Relaxed structures from a DFT study of gaseous Si(OMe)2(OtBu); name: (tert-butoxo)dimethoxosilicon

They can include metastable forms and fragments. An ion may have rearranged or come apart. Learned potentials proposed many of the starting structures.

The neutral form of Si(OMe)2(OtBu) (6 C, 15 H, 3 O and 1 Si atoms, doublet), relaxed in ωB97X-D3(BJ):
25
pbc="F F F"
Si -1.206 0.386 -0.339
C -2.009 2.634 0.939
O -1.055 1.594 0.768
H -2.124 3.22 0.013
H -2.995 2.231 1.228
H -1.653 3.297 1.741
C -1.517 0.407 -3.031
O -1.552 1.087 -1.786
H -2.252 -0.416 -3.061
H -0.514 -0.007 -3.228
H -1.768 1.128 -3.824
C 0.267 -1.533 1.663
C 1.091 -0.96 0.507
C 2.018 0.154 0.997
C 1.881 -2.064 -0.193
O 0.219 -0.401 -0.495
H 0.928 -2.003 2.408
H -0.305 -0.738 2.167
H -0.437 -2.294 1.293
H 2.582 0.574 0.151
H 2.734 -0.237 1.738
H 1.432 0.961 1.461
H 2.433 -1.649 -1.05
H 1.2 -2.845 -0.564
H 2.602 -2.525 0.499

The cation of Si(OMe)2(OtBu) (6 C, 15 H, 3 O and 1 Si atoms, charge +1, singlet), relaxed in ωB97X-D3(BJ):
25
pbc="F F F"
Si -0.834 0.658 -0.557
C -0.093 2.67 -2.293
O 0.144 1.578 -1.365
H -1.171 2.844 -2.415
H 0.398 3.561 -1.883
H 0.364 2.392 -3.25
C -3.532 0.247 -0.144
O -2.373 0.897 -0.731
H -4.1 1.014 0.397
H -3.218 -0.555 0.538
H -4.133 -0.159 -0.967
C 0.739 -2.092 1.782
C 1.034 -0.964 0.807
C 1.753 0.205 1.464
C 1.729 -1.449 -0.456
O -0.325 -0.464 0.393
H 1.687 -2.52 2.139
H 0.178 -1.721 2.652
H 0.16 -2.889 1.294
H 1.92 1.026 0.749
H 2.737 -0.128 1.826
H 1.183 0.579 2.328
H 1.896 -0.621 -1.164
H 1.143 -2.24 -0.947
H 2.712 -1.868 -0.195

The anion of Si(OMe)2(OtBu) (6 C, 15 H, 3 O and 1 Si atoms, charge -1, singlet), relaxed in ωB97X-D3(BJ):
25
pbc="F F F"
Si 1.197 -1.112 -0.53
C 2.107 0.598 -2.405
O 2.387 -0.033 -1.194
H 1.661 -0.097 -3.151
H 3.042 1.002 -2.843
H 1.395 1.44 -2.281
C 2.403 -0.206 1.756
O 1.934 -1.301 1.014
H 1.651 0.604 1.816
H 2.639 -0.538 2.787
H 3.32 0.228 1.314
C -1.437 -0.994 1.34
C -1.298 -0.013 0.163
C -1.846 1.362 0.577
C -2.087 -0.536 -1.05
O 0.055 0.179 -0.176
H -1.052 -1.986 1.054
H -0.84 -0.641 2.195
H -2.492 -1.095 1.654
H -2.915 1.309 0.848
H -1.723 2.075 -0.254
H -1.278 1.745 1.44
H -1.676 -1.506 -1.369
H -3.161 -0.653 -0.814
H -1.984 0.169 -1.891

The neutral form of Si(OMe)(OtBu) (5 C, 12 H, 2 O and 1 Si atoms, singlet), relaxed in ωB97X-D3(BJ):
20
pbc="F F F"
Si 1.318 1.021 -1.368
C 2.112 -1.323 -2.432
O 1.304 -0.638 -1.487
H 1.472 -1.912 -3.107
H 2.716 -0.625 -3.04
H 2.795 -2.009 -1.905
C -1.318 1.605 1.58
C -0.606 0.568 0.712
C -1.613 -0.224 -0.123
C 0.254 -0.36 1.572
O 0.252 1.319 -0.173
H -1.903 2.293 0.95
H -0.583 2.196 2.148
H -2 1.113 2.291
H -2.319 -0.756 0.534
H -1.097 -0.96 -0.755
H -2.189 0.458 -0.769
H 0.774 -1.097 0.944
H -0.375 -0.897 2.299
H 1.002 0.226 2.129

The cation of Si(OMe)(OtBu) (5 C, 12 H, 2 O and 1 Si atoms, charge +1, doublet), relaxed in ωB97X-D3(BJ):
20
pbc="F F F"
Si -0.636 -1.354 -0.376
C -1.99 -3.142 -2.107
O -1.364 -1.918 -1.646
H -3.032 -2.902 -2.349
H -1.451 -3.462 -3.007
H -1.941 -3.916 -1.33
C 0.862 2.287 -0.191
C 0.588 0.996 0.565
C -0.361 1.192 1.736
C 1.862 0.26 0.95
O -0.133 0.13 -0.435
H 1.494 2.1 -1.071
H -0.076 2.758 -0.517
H 1.39 2.986 0.474
H 0.1 1.861 2.478
H -0.573 0.234 2.242
H -1.307 1.647 1.406
H 2.485 0.06 0.066
H 1.634 -0.691 1.462
H 2.449 0.875 1.648
